Relaxed surfaces of Sr3AgSn3 (C2/m)

Miller indices refer to the conventional cell with roughly a = 11.7 Å, b = 4.9 Å, c = 15.8 Å, beta = 110.5°. A slab's termination, or an adsorbate's site, needn't be the most stable one. Unless it was free, the lattice is the bulk crystal's, which may come from another functional.

A (20-1) slab (4 Ag, 12 Sn and 12 Sr atoms), relaxed in PBEsol:
28
Lattice="4.8927 0 0 2.4463 14.8645 0 0 0 24.7911" pbc="T T F"
Sr 2.446 9.139 7.784
Sr 2.446 13.702 7.798
Sr 4.893 3.573 8.019
Sn 4.893 6.921 8.106
Sn 2.446 1.172 8.442
Sn 4.893 11.41 8.476
Ag 2.446 5.866 8.997
Ag 4.893 9.071 10.117
Sn 4.893 13.747 10.267
Sn 2.446 3.382 10.396
Sr 2.446 11.459 10.957
Sr 4.893 1.109 11.071
Sn 2.446 8.023 11.069
Sr 4.893 5.603 11.304
Sr 4.893 9.11 13.487
Sn 2.446 6.691 13.722
Sr 4.893 13.604 13.72
Sr 2.446 3.254 13.834
Sn 2.446 11.331 14.395
Sn 4.893 0.966 14.524
Ag 4.893 5.643 14.674
Ag 2.446 8.847 15.794
Sn 4.893 3.304 16.315
Sn 2.446 13.542 16.349
Sn 4.893 7.792 16.685
Sr 4.893 11.141 16.772
Sr 2.446 1.011 16.994
Sr 2.446 5.574 17.007

A (001) slab (2 Ag, 6 Sn and 6 Sr atoms), relaxed in PBEsol with the first 4 atoms held:
14
Lattice="4.8927 0 0 2.4463 5.8617 0 0 0 28.0235" pbc="T T F"
Sn 4.893 1.224 13.337
Sr 4.893 4.646 13.396
Sr 2.446 1.97 15.64
Sn 2.446 5.337 15.698
Sr 2.446 4.268 7.77
Ag 2.446 0.698 8.32
Sn 4.893 1.88 8.474
Sn 4.893 4.388 10.048
Ag 2.446 5.534 10.946
Sr 2.446 2.069 11.154
Sn 4.893 1.266 17.99
Sr 4.893 4.627 18.041
Sn 2.446 5.463 20.345
Sr 2.446 1.984 20.397

A (10-1) slab (4 Ag, 12 Sn and 12 Sr atoms), relaxed in PBEsol:
28
Lattice="4.8927 0 0 0 16.1183 0 0 0 25.0617" pbc="T T F"
Sn 0 10.941 7.771
Sr 2.446 13.335 7.821
Sr 0 4.901 8.292
Ag 0 8.302 8.666
Sn 2.446 6.951 8.791
Sn 0 15.267 9.287
Sr 2.446 1.439 9.665
Sr 2.446 10.084 10.003
Sn 0 12.494 10.223
Sn 2.446 4.649 10.712
Ag 0 3.383 11.283
Sr 0 6.887 11.619
Sr 2.446 14.309 11.73
Sn 0 0.611 11.884
Sn 2.446 8.695 13.178
Sr 0 11.115 13.332
Sr 2.446 2.419 13.443
Ag 2.446 5.922 13.779
Sn 0 4.657 14.35
Sn 2.446 12.93 14.839
Sr 0 15.34 15.059
Sr 0 7.867 15.396
Sn 2.446 10.157 15.775
Sn 0 2.355 16.271
Ag 2.446 1.003 16.395
Sr 2.446 4.404 16.77
Sr 0 12.089 17.241
Sn 2.446 14.483 17.291
